Relaxed point defects in Ba2ZrTiO6 (Fm-3m)

Each is one defect in a periodic cell, named by the atoms that it adds and removes. Nearby atoms may have rearranged, and its site needn't be the most stable one. Unless it was free, the lattice is the bulk crystal's, which may come from another functional.

Zr in place of one O atom (Ba12O35Ti6Zr7, charge +3, atomic moments summing to 0.9 μB), loosely relaxed in r2SCAN:
60
Lattice="8.1907 4.0953 -4.0953 4.0953 -8.1907 -4.0953 -4.0953 -4.0953 -8.1907" pbc="T T T"
Ba 6.109 -6.064 -14.32
O 2.009 -8.158 -12.303
Zr 4.11 -8.109 -12.318
O 8.156 -6.176 -12.272
O 4.161 -5.992 -12.279
Zr 8.215 -4.112 -12.274
Ti 4.111 -4.041 -12.27
O 6.125 -3.811 -12.325
O 6.195 -8.167 -12.226
O 4.271 -2.002 -12.219
O 0.008 -8.145 -10.302
O 4.158 -4.069 -10.283
Ba 2.037 -10.203 -10.206
O 4.033 -8.131 -10.176
Ba 2.017 -6.12 -10.232
Ba 6.14 -6.122 -10.233
Ba 2.085 -1.996 -10.231
O 8.157 -4.17 -10.126
O 4.05 0.03 -10.124
O -0.526 -4.379 -9.892
Ba 6.063 -2.122 -9.916
Zr -1.802 -5.586 -8.635
Ti 4.087 -8.163 -8.283
O 2.022 -4.118 -8.277
Zr 4.093 -4.129 -8.17
Ti 8.151 -4.132 -8.182
O 10.15 -4.11 -8.184
O 8.142 -2.126 -8.191
O 0.002 -2.038 -8.206
Zr 8.08 -0.081 -8.22
Ti 4.059 0.044 -8.205
O 6.041 -0.004 -8.179
O 2.116 -8.159 -8.112
O 4.098 -6.224 -8.148
O 6.198 -4.118 -8.136
Zr 12.14 -3.988 -8.139
O 4.076 -1.986 -8.137
O 8.181 -6.109 -8.048
Ti 0.15 -3.902 -8.037
O 0.017 -6.09 -7.908
Ba 2.101 -1.986 -6.252
Ba 6.141 -6.162 -6.163
O -0.033 -4.001 -6.173
O 8.221 -4.041 -6.178
O 4.134 0.063 -6.152
O 4.367 -8.289 -6.053
Ba 2.04 -6.151 -6.142
O 4.109 -4.12 -6.084
Ba 6.138 -2.029 -6.111
O 8.164 0.039 -6.088
Ba 6.184 2.067 -6.148
O 2.087 -4.254 -4.243
Ti 4.204 -4.135 -4.15
O 4.156 -2.091 -4.169
O -0.114 -1.983 -4.189
O 1.992 -0.014 -4.217
Zr 4.099 0.03 -4.16
O 4.192 -6.073 -4.068
O 6.215 0.088 -3.984
Ba 1.974 -2.289 -2.881

Zr in place of one Ba atom (Ba11O36Ti6Zr7, charge +2), loosely relaxed in r2SCAN:
60
Lattice="8.1907 4.0953 -4.0953 4.0953 -8.1907 -4.0953 -4.0953 -4.0953 -8.1907" pbc="T T T"
Ba 6.138 -6.165 -14.34
O 6.187 -8.293 -12.268
Zr 4.095 -8.175 -12.309
O 1.951 -8.1 -12.299
O 7.969 -6.211 -12.272
Zr 8.201 -4.166 -12.339
O 6.069 -4.049 -12.313
O 4.037 -2.113 -12.287
Zr 0.026 -12.258 -12.236
O 4.122 -6.119 -12.249
Ti 4.103 -4.059 -12.247
O -0.085 -8.151 -10.327
Ba 2.033 -6.154 -10.262
O 4.09 -4.097 -10.302
Ba 2.062 -2.046 -10.261
Ba 6.154 -2.045 -10.257
O 3.982 -8.377 -10.181
Ba 6.139 -6.123 -10.248
O 8.231 -4.106 -10.226
O 4.014 -0.022 -10.196
O -0.02 -4.005 -10.139
O 2.085 -8.622 -8.475
O 6.128 0.453 -8.487
O 3.948 -6.242 -8.231
O 0.089 -6.067 -8.159
O 8.219 -6.083 -8.222
O -2.023 -4.215 -8.24
O 6.189 -4.177 -8.214
Ti 8.2 -4.157 -8.234
Ti -0.018 -4.136 -8.218
O 1.944 -3.964 -8.169
Zr 4.112 -4.043 -8.188
O 10.153 -4.049 -8.202
O 8.08 -2.116 -8.207
O 4.236 -1.959 -8.206
Ti 4.091 0.072 -8.247
Ti 4.159 -8.103 -8.137
Zr 8.239 -0.108 -8.12
O -0.359 -2.078 -7.853
O 4.012 -8.219 -6.264
O 8.18 -4.172 -6.178
O -0.13 -3.927 -6.163
O 4.18 0.003 -6.231
Ba 2.051 -6.121 -6.109
Ba 6.151 -6.124 -6.097
O 4.101 -4.102 -6.116
Ba 2.201 -2.056 -6.15
Ba 6.145 -2.083 -6.109
O 8.126 0.004 -6.097
Ba 6.142 2.038 -6.142
Zr -1.23 -2.042 -5.838
O 0.091 -2.028 -4.286
O 4.118 -6.083 -4.13
O 2.071 -4.156 -4.14
O 4.039 -2.068 -4.087
Zr 4.131 -0.005 -4.115
O 6.189 -0.04 -4.064
O 1.952 0.065 -4.125
Ti 4.148 -4.144 -4.048
Ba 2.05 -2.068 -2.063

Ti in place of one O atom (Ba12O35Ti7Zr6, charge +2), loosely relaxed in r2SCAN:
60
Lattice="8.1907 4.0953 -4.0953 4.0953 -8.1907 -4.0953 -4.0953 -4.0953 -8.1907" pbc="T T T"
Ba 6.155 -6.159 -14.342
Zr 4.11 -8.194 -12.318
O 6.196 -8.246 -12.312
O 4.073 -6.117 -12.293
O 6.032 -4.115 -12.254
O 4.135 -2.131 -12.323
O 2.067 -8.446 -12.223
O 8.07 -6.213 -12.171
Ti 4.075 -4.135 -12.246
Zr 8.07 -4.051 -12.207
O -0.06 -8.191 -10.263
Ba 2.07 -6.24 -10.254
O 0.041 -4.296 -10.289
O 4.039 -4.11 -10.314
Ba 2.07 -2.051 -10.297
O 4.105 -8.263 -10.181
Ba 6.133 -6.185 -10.248
O 8.184 -4.114 -10.159
Ba 6.108 -2.031 -10.205
O 4.155 -0.051 -10.169
Ba 1.825 -10.038 -9.602
O 0.095 -2.111 -8.548
Ti 0.128 -4.23 -8.41
O 8.164 -2.066 -8.318
Ti 4.126 -8.193 -8.195
O 4.126 -6.23 -8.244
O 8.216 -6.124 -8.2
Zr 4.085 -4.113 -8.198
O 6.206 -4.092 -8.235
Ti 8.154 -4.078 -8.207
O 10.199 -4.013 -8.206
O 4.091 -2.029 -8.173
Ti 4.039 -0.076 -8.174
O 2.082 -8.117 -8.088
O -0.079 -6.111 -8.111
O 2.039 -4.11 -8.094
O 6.073 -0.005 -8.106
Zr 8.149 -0.014 -8.116
Ti -1.58 -2.654 -7.779
O -0.553 -3.749 -6.508
Ba 6.129 -6.136 -6.442
O 8.178 -4.02 -6.255
O 4.137 -8.185 -6.201
Ba 2.076 -6.197 -6.156
Ba 2.005 -2.091 -6.155
Ba 6.142 -2.086 -6.165
O 4.051 -0.09 -6.211
O 4.17 -4.221 -6.074
O 8.226 -0.05 -6.133
Ba 6.112 2.041 -6.083
O 2.132 -4.204 -4.19
Zr 4.116 -0.048 -4.164
O 6.216 -0.017 -4.159
Ti 4.129 -4.14 -4.109
O 4.189 -2.232 -4.145
O 0.009 -2.015 -4.066
O 2.012 -0.061 -4.11
Zr 8.129 4.024 -4.12
O 4.474 -6.24 -3.966
Ba 2.032 -2.098 -2.105

Ti in place of one O atom (Ba12O35Ti7Zr6, charge +4), loosely relaxed in r2SCAN:
60
Lattice="8.1907 4.0953 -4.0953 4.0953 -8.1907 -4.0953 -4.0953 -4.0953 -8.1907" pbc="T T T"
Ba 6.13 -6.087 -14.343
O 4.595 -1.87 -12.389
O 6.195 -8.185 -12.259
O 2.003 -8.117 -12.313
Zr 4.089 -8.137 -12.3
O 8.168 -6.21 -12.296
O 4.173 -5.978 -12.276
Ti 4.11 -4.106 -12.27
O 6.185 -3.828 -12.332
Zr 8.225 -4.192 -12.231
O 0.003 -8.145 -10.313
O 4.154 -3.999 -10.326
Ba 2.039 -10.191 -10.197
O 4.052 -8.132 -10.209
Ba 2.005 -6.141 -10.23
Ba 6.124 -6.129 -10.227
Ba 2.083 -1.984 -10.23
O 4.084 -0.009 -10.175
O 8.191 -4.221 -10.116
Ba 6.073 -2.113 -9.926
O -0.736 -4.479 -9.667
Ti -1.631 -5.762 -8.524
O 1.977 -4.091 -8.304
Ti 4.056 0.004 -8.251
O 2.098 -8.136 -8.193
Ti 4.041 -8.136 -8.241
O 4.072 -6.179 -8.237
Zr 4.088 -4.114 -8.157
Ti 8.142 -4.143 -8.159
O 10.207 -4.131 -8.177
Zr 12.154 -4.004 -8.219
O -0.059 -2.085 -8.234
O 8.174 -2.131 -8.198
Zr 8.1 -0.082 -8.193
O 6.052 -0.013 -8.185
O 6.202 -4.126 -8.139
O 4.069 -1.979 -8.142
O 8.2 -6.116 -8.02
Ti 0.147 -3.909 -7.993
O 0.026 -6.118 -7.838
O 4.136 -8.138 -6.213
Ba 6.12 -6.133 -6.18
O 0.018 -3.976 -6.155
O 8.223 -4.042 -6.181
Ba 2.085 -1.983 -6.197
O 4.126 0.059 -6.169
Ba 6.169 2.047 -6.173
Ba 2.059 -6.15 -6.108
O 4.082 -4.098 -6.103
Ba 6.129 -2.053 -6.119
O 8.164 0.033 -6.086
O 2.109 -4.203 -4.184
O -0.123 -1.966 -4.195
O 2.003 0.026 -4.18
Zr 4.085 0.027 -4.228
O 4.24 -6.085 -4.077
Ti 4.149 -4.111 -4.084
O 4.123 -2.058 -4.113
O 6.254 0.129 -4.019
Ba 1.848 -2.197 -2.733

Ti in place of one O atom (Ba12O35Ti7Zr6, charge +6), loosely relaxed in r2SCAN:
60
Lattice="8.1907 4.0953 -4.0953 4.0953 -8.1907 -4.0953 -4.0953 -4.0953 -8.1907" pbc="T T T"
Ba 6.114 -6.121 -14.32
O 6.202 -8.296 -12.403
Zr 4.084 -8.172 -12.326
O 8.112 -6.233 -12.303
O 4.115 -6.128 -12.306
O 6.031 -4.09 -12.277
O 4.049 -2.154 -12.32
O 1.975 -8.117 -12.232
Ti 4.06 -4.157 -12.249
Zr 8.053 -4.102 -12.22
O 4.862 -0.017 -10.668
O -0.062 -8.227 -10.315
Ba 2.119 -6.188 -10.271
Ba 6.129 -6.162 -10.271
O 4.033 -4.135 -10.308
O 4.139 -8.208 -10.187
O 8.196 -4.128 -10.175
Ba 6.122 -2.227 -10.17
Ba 2.047 -2.05 -10.242
O -0.058 -4.112 -10.136
Ba 2.044 -9.756 -9.689
Zr 11.992 -4.297 -8.382
Ti 0.304 -4.271 -8.321
O 8.145 -2.123 -8.256
O 4.107 -1.98 -8.26
Ti 4.238 -8.128 -8.194
O 4.092 -6.209 -8.208
O -0.037 -6.069 -8.21
O 8.251 -6.109 -8.215
Zr 4.165 -4.076 -8.178
O 6.207 -4.12 -8.222
Ti 8.138 -4.063 -8.203
O -0.466 -2.278 -8.219
O 2.058 -8.113 -8.086
O 2.039 -4.058 -8.119
O 10.135 -4.003 -8.113
O 6.035 0.045 -8.137
Zr 8.155 -0.023 -8.134
Ti 4.11 -0.035 -8.027
Ti -1.977 -3.182 -7.473
O -0.536 -4.073 -6.494
Ba 6.176 -6.038 -6.37
O 4.165 -8.233 -6.223
O 8.151 -4.127 -6.215
O 4.042 -0.045 -6.197
Ba 6.08 1.983 -6.163
Ba 2.073 -6.163 -6.139
O 4.123 -4.131 -6.081
Ba 6.17 -2.053 -6.135
Ba 2.042 -2.047 -6.107
O 8.186 -0.048 -6.131
O 4.776 -6.441 -4.178
O 2.092 -4.2 -4.185
Ti 4.145 -3.948 -4.103
O 4.044 -2.115 -4.098
O 0.043 -2.019 -4.118
O 6.184 -0.058 -4.1
O 2.013 0.01 -4.097
Zr 4.131 0.043 -4.076
Ba 2.013 -2.169 -2.13

Ti in place of one O atom (Ba12O35Ti7Zr6, charge +3, atomic moments summing to 0.8 μB), loosely relaxed in r2SCAN:
60
Lattice="8.1907 4.0953 -4.0953 4.0953 -8.1907 -4.0953 -4.0953 -4.0953 -8.1907" pbc="T T T"
Ba 6.162 -6.154 -14.329
O 6.199 -8.259 -12.308
Zr 4.121 -8.171 -12.324
O 4.077 -6.112 -12.289
O 6.039 -4.116 -12.255
O 4.157 -2.125 -12.315
O 2.073 -8.455 -12.229
O 8.074 -6.217 -12.163
Ti 4.078 -4.125 -12.236
Zr 8.072 -4.068 -12.202
O -0.05 -8.201 -10.267
Ba 2.087 -6.253 -10.264
Ba 6.136 -6.186 -10.252
O 0.05 -4.297 -10.279
O 4.042 -4.11 -10.308
Ba 2.068 -2.052 -10.292
O 4.098 -8.272 -10.182
O 8.178 -4.108 -10.157
Ba 6.099 -2.034 -10.193
O 4.151 -0.043 -10.167
Ba 1.834 -10.047 -9.581
O 0.062 -2.109 -8.561
Ti 0.153 -4.258 -8.412
O 8.174 -2.076 -8.317
Ti 4.13 -8.196 -8.194
O 4.121 -6.23 -8.248
O 8.214 -6.12 -8.201
Zr 4.09 -4.108 -8.197
O 6.203 -4.097 -8.234
Ti 8.146 -4.065 -8.206
O 10.198 -4.041 -8.201
O 4.089 -2.031 -8.172
Ti 4.043 -0.08 -8.171
O 2.081 -8.115 -8.08
O -0.091 -6.096 -8.118
O 2.025 -4.109 -8.094
O 6.079 -0.013 -8.114
Zr 8.158 -0.019 -8.087
Ti -1.61 -2.593 -7.807
O -0.607 -3.741 -6.583
Ba 6.123 -6.126 -6.459
O 8.183 -4.011 -6.26
O 4.139 -8.189 -6.199
Ba 2.084 -6.206 -6.152
Ba 6.139 -2.079 -6.163
O 4.055 -0.091 -6.209
O 4.159 -4.221 -6.072
Ba 2.007 -2.082 -6.145
O 8.227 -0.053 -6.123
Ba 6.111 2.04 -6.08
O 2.136 -4.214 -4.181
Zr 4.122 -0.038 -4.164
O 6.22 -0.011 -4.154
Ti 4.126 -4.118 -4.103
O 4.191 -2.233 -4.145
O 0.014 -2.025 -4.072
O 2.009 -0.058 -4.107
Zr 8.091 4.023 -4.119
O 4.504 -6.261 -3.982
Ba 2.034 -2.103 -2.112

Ti in place of one O atom (Ba12O35Ti7Zr6, charge +5, atomic moments summing to 0.9 μB), relaxed in r2SCAN:
60
Lattice="8.1907 4.0953 -4.0953 4.0953 -8.1907 -4.0953 -4.0953 -4.0953 -8.1907" pbc="T T T"
Ba 6.163 -6.09 -14.355
O 2.026 -8.174 -12.344
Zr 4.137 -8.198 -12.331
O 6.235 -8.17 -12.324
O 8.205 -6.178 -12.34
O 4.133 -6.049 -12.305
Ti 4.017 -4.18 -12.256
O 6.158 -3.939 -12.311
O 4.263 -2.024 -12.285
O 0.033 -8.162 -10.354
Ba 2.085 -6.2 -10.287
Ba 6.146 -6.081 -10.272
O 4.154 -4.062 -10.327
Ba 2.154 -1.979 -10.27
Ba 2.082 -10.213 -10.244
O 4.129 -8.177 -10.234
O 8.225 -4.083 -10.193
O 4.172 0.02 -10.222
Ba 6.177 -2.081 -9.648
O -1.919 -4.203 -8.383
Ti 4.099 -8.123 -8.261
O -0.1 -6.052 -8.313
O 1.912 -4.14 -8.342
O -0.005 -2.173 -8.306
Ti 4.092 0.043 -8.308
Zr 0.12 -8.264 -8.2
O 2.143 -8.151 -8.241
O 4.087 -6.193 -8.245
Ti -2.043 -6.145 -8.242
Zr 4.083 -4.121 -8.184
Ti 8.247 -4.13 -8.162
O 10.232 -4.081 -8.216
O 4.063 -1.986 -8.172
O 6.115 0.045 -8.175
O 8.275 -6.082 -8.106
O 6.212 -4.144 -8.144
O 8.251 -2.09 -8.136
Zr 8.207 0.01 -8.096
Ti 0.078 -4.026 -7.967
O 4.125 -8.165 -6.261
O 4.152 0.081 -6.29
Ba 6.135 -6.09 -6.212
O 0.012 -4.093 -6.197
O 8.249 -4.077 -6.216
Ba 2.101 -2.005 -6.223
Ba 6.236 2.103 -6.195
Ba 2.053 -6.135 -6.129
O 4.084 -4.087 -6.123
Ba 6.167 -2.093 -6.127
O 8.227 0.068 -6.054
Zr 4.152 0.078 -4.393
Zr 4.052 -8.065 -4.174
O 2.132 -4.1 -4.176
O 0.006 -1.966 -4.187
O 4.164 -6.05 -4.134
Ti 4.17 -4.114 -4.117
O 4.201 -1.989 -4.129
O 2.091 0.098 -4.149
O 6.235 0.068 -4.032
Ba 2.089 -2.01 -2.717

Ti in place of one Ba atom (Ba11O36Ti7Zr6, charge +2), loosely relaxed in r2SCAN:
60
Lattice="8.1907 4.0953 -4.0953 4.0953 -8.1907 -4.0953 -4.0953 -4.0953 -8.1907" pbc="T T T"
Ba 6.142 -6.177 -14.316
O 1.962 -8.145 -12.35
Zr 4.048 -8.248 -12.302
O 7.958 -6.202 -12.284
O 6.066 -4.06 -12.305
Zr 8.177 -4.132 -12.32
O 4.067 -2.106 -12.324
Zr 0.046 -12.24 -12.211
O 6.19 -8.253 -12.244
O 4.113 -6.142 -12.193
Ti 4.1 -4.091 -12.236
O -0.08 -8.122 -10.336
Ba 2.012 -6.166 -10.264
Ba 6.142 -6.101 -10.252
O 4.09 -4.065 -10.313
Ba 2.055 -2.043 -10.266
Ba 6.144 -2.014 -10.284
O 3.898 -8.677 -10.201
O -0.016 -4.168 -10.202
O 8.224 -4.146 -10.22
O 4.035 -0.042 -10.181
O 2.089 -8.658 -8.407
O -0.001 -2.118 -8.434
O 6.155 0.568 -8.414
O 3.967 -6.262 -8.32
O -1.996 -4.169 -8.276
Ti -0.027 -4.024 -8.291
O 8.073 -2.09 -8.31
O 8.204 -6.092 -8.173
O 6.188 -4.168 -8.224
Ti 8.198 -4.156 -8.214
O 1.963 -4.059 -8.158
O 10.163 -4.053 -8.201
Zr 4.097 -4.024 -8.188
O 4.22 -1.957 -8.191
Ti 4.005 0.091 -8.214
Ti 4.181 -8.083 -8.11
O 0.073 -6.092 -8.107
Zr 8.264 -0.132 -8.101
O 4.034 -8.136 -6.262
O 8.181 -4.046 -6.221
Ba 2.136 -2.075 -6.167
O 4.175 0.029 -6.239
Ba 2.059 -6.14 -6.135
Ba 6.142 -6.117 -6.136
O 4.099 -4.142 -6.134
O -0.23 -3.556 -6.141
Ba 6.13 -2.092 -6.119
O 8.142 -0.072 -6.101
Ba 6.149 2.051 -6.054
Ti -1.236 -2.05 -5.33
O 2.057 -4.141 -4.172
O 1.945 0.045 -4.17
O 4.07 -6.077 -4.125
Ti 4.152 -4.161 -4.055
O 4.051 -2.097 -4.145
Zr 4.128 -0.04 -4.134
O 6.19 -0.041 -4.081
O 0.068 -2.011 -4.032
Ba 2.057 -2.065 -2.028

Ti in place of one Ba atom (Ba11O36Ti7Zr6, charge +1, atomic moments summing to 0.9 μB), loosely relaxed in r2SCAN:
60
Lattice="8.1907 4.0953 -4.0953 4.0953 -8.1907 -4.0953 -4.0953 -4.0953 -8.1907" pbc="T T T"
Ba 6.13 -6.17 -14.32
O 1.96 -8.144 -12.355
Zr 4.05 -8.237 -12.28
O 6.184 -8.248 -12.254
O 7.99 -6.201 -12.294
O 6.064 -4.067 -12.309
O 4.069 -2.104 -12.322
Zr 0.038 -12.237 -12.223
O 4.11 -6.135 -12.199
Ti 4.105 -4.084 -12.249
O -0.076 -8.125 -10.335
Ba 2.009 -6.168 -10.263
Ba 6.148 -6.105 -10.25
O 4.086 -4.07 -10.311
Ba 2.049 -2.036 -10.266
Ba 6.148 -2.023 -10.277
O 3.931 -8.617 -10.207
O -0.018 -4.155 -10.204
O 8.217 -4.132 -10.214
O 4.037 -0.038 -10.189
O -0.015 -2.12 -8.403
O 6.103 0.437 -8.387
O 2.088 -8.575 -8.349
O 3.979 -6.269 -8.315
O -2.001 -4.16 -8.266
Ti -0.023 -4.024 -8.252
O 8.09 -2.076 -8.291
Zr 0.01 -8.216 -8.222
O 8.206 -6.088 -8.18
O 6.189 -4.155 -8.223
O 1.967 -4.059 -8.169
Ti 8.193 -4.134 -8.203
Zr 4.097 -4.041 -8.192
O 10.162 -4.047 -8.206
O 4.201 -1.97 -8.191
Ti 4.04 0.088 -8.218
Ti 4.149 -8.133 -8.124
O 0.072 -6.096 -8.112
Zr 8.247 -0.063 -8.136
O 4.049 -8.132 -6.245
O 8.179 -4.048 -6.228
O -0.175 -3.697 -6.194
Ba 2.124 -2.064 -6.152
O 4.162 0.026 -6.236
Ba 2.058 -6.136 -6.137
Ba 6.141 -6.117 -6.148
O 4.095 -4.144 -6.134
Ba 6.14 -2.084 -6.122
O 8.151 -0.062 -6.098
Ba 6.154 2.062 -6.07
Ti -1.31 -2.115 -5.408
O 2.071 -4.14 -4.159
O 1.952 0.04 -4.16
O 4.081 -6.075 -4.113
Ti 4.145 -4.151 -4.056
O 4.054 -2.097 -4.147
Zr 4.121 -0.03 -4.117
O 6.193 -0.034 -4.09
O 0.066 -2 -4.022
Ba 2.064 -2.056 -2.03

One O vacancy (Ba26O77Ti13Zr13, charge +2), relaxed in r2SCAN:
129
Lattice="12.286 0 -4.0953 4.0953 -12.286 0 0 4.0953 -12.286" pbc="T T T"
O 12.271 -8.191 -14.392
Ba 10.244 -6.102 -14.356
O 12.276 0 -14.39
Ba 14.319 -6.101 -14.32
O 12.276 -4.097 -14.28
Ba 10.229 -2.051 -14.334
O 8.184 -0.001 -14.273
Ba 10.227 2.005 -14.316
Ti 8.41 -8.191 -12.285
O 10.204 -8.192 -12.288
Zr 12.379 -8.192 -12.294
O 14.417 -8.191 -12.341
O 8.057 -6.265 -12.288
O 4.195 -6.132 -12.289
O 12.283 -6.093 -12.291
Ti 4.101 -4.081 -12.288
O 6.073 -4.075 -12.29
Zr 8.17 -4.095 -12.288
O 10.272 -4.134 -12.29
Ti 12.274 -4.096 -12.283
O 14.261 -4.098 -12.287
O 4.086 -2.103 -12.288
O 12.262 -2.114 -12.283
O 8.172 -1.995 -12.284
O 1.984 -0.019 -12.284
Zr 4.078 0.002 -12.284
O 6.182 0.036 -12.28
Ti 8.185 -0.003 -12.279
O 10.167 -0.002 -12.282
Zr 12.273 -0.009 -12.28
O 8.19 1.993 -12.288
O 12.279 2.106 -12.291
O 3.966 2.168 -12.287
O 8.054 -8.192 -10.365
O 4.081 -4.096 -10.303
O 12.271 -4.098 -10.298
O 8.188 -0.001 -10.287
O 4.213 -8.191 -10.235
O 12.296 -8.192 -10.199
Ba 6.126 -6.087 -10.192
Ba 10.256 -6.114 -10.216
Ba 14.337 -6.13 -10.233
O 8.185 -4.102 -10.185
Ba 2.039 -2.053 -10.236
Ba 10.223 -2.053 -10.236
Ba 6.134 -2.043 -10.235
O 4.09 0.003 -10.179
O 12.267 -0.002 -10.166
Ba 2.032 1.988 -10.187
Ba 6.165 2.014 -10.21
Ba 10.242 2.036 -10.229
O 12.279 -10.181 -8.193
Ti 4.134 -8.189 -8.184
O 6.082 -8.192 -8.174
Zr 8.184 -8.191 -8.2
O 10.279 -8.192 -8.244
Ti 12.28 -8.187 -8.204
O 14.266 -8.19 -8.198
O 4.088 -6.205 -8.2
O 12.275 -6.202 -8.199
O 8.187 -6.089 -8.203
Zr 4.082 -4.091 -8.188
O 6.193 -4.101 -8.196
Ti 8.184 -4.097 -8.193
O 10.173 -4.098 -8.193
Zr 12.279 -4.096 -8.191
O 8.188 -2.11 -8.187
O 4.085 -1.988 -8.188
O 12.272 -1.986 -8.181
O 2.096 -0.002 -8.186
Ti 4.093 -0.006 -8.186
O 6.078 -0.002 -8.187
Zr 8.184 -0.006 -8.176
Ti 12.279 -0.002 -8.195
O 4.09 1.988 -8.198
O 10.3 0.001 -8.134
Ba 10.217 -10.231 -6.153
Ba 14.307 -10.207 -6.17
O 4.087 -8.189 -6.217
O 12.271 -8.189 -6.215
Ba 10.234 -6.146 -6.15
O 8.19 -4.098 -6.205
Ba 10.214 -2.079 -6.167
O 4.09 0 -6.186
Ba 6.139 -10.238 -6.145
O 8.191 -8.192 -6.102
Ba 6.145 -6.139 -6.14
Ba 14.331 -6.144 -6.149
O 4.088 -4.092 -6.084
O 12.276 -4.092 -6.082
Ba 2.035 -2.052 -6.147
Ba 6.123 -2.057 -6.148
O 8.157 -0.002 -6.065
O 12.393 0.002 -6.148
O 4.084 -10.296 -4.091
O 12.265 -10.303 -4.093
O 8.187 -10.182 -4.09
Zr 4.086 -8.183 -4.102
O 6.197 -8.191 -4.102
Ti 8.19 -8.184 -4.104
O 10.176 -8.192 -4.1
Zr 12.281 -8.193 -4.105
O 14.398 -8.227 -4.104
O 8.197 -6.2 -4.101
O 4.09 -6.081 -4.099
O 12.285 -6.08 -4.098
O 2.1 -4.089 -4.091
Ti 4.096 -4.097 -4.1
O 6.083 -4.094 -4.096
Zr 8.191 -4.097 -4.1
O 10.307 -4.055 -4.095
Ti 12.292 -4.11 -4.097
O 4.093 -2.101 -4.086
O 12.391 -2.056 -4.095
O 8.17 -1.983 -4.091
O 1.975 0 -4.113
Zr 4.046 0 -4.091
Ti 8.083 -0.002 -4.09
O 10.145 -0.001 -4.091
Zr 12.07 0 -4.095
O 6.169 0 -4.048
Ba 6.12 -10.179 -2.1
O 8.185 -8.195 -2.109
Ba 6.138 -6.136 -2.051
O 4.093 -4.09 -2.102
Ba 2.028 -2.104 -2.095
Ba 6.152 -2.09 -2.066
O 4.085 -8.19 -1.993
O 3.955 0 -1.924
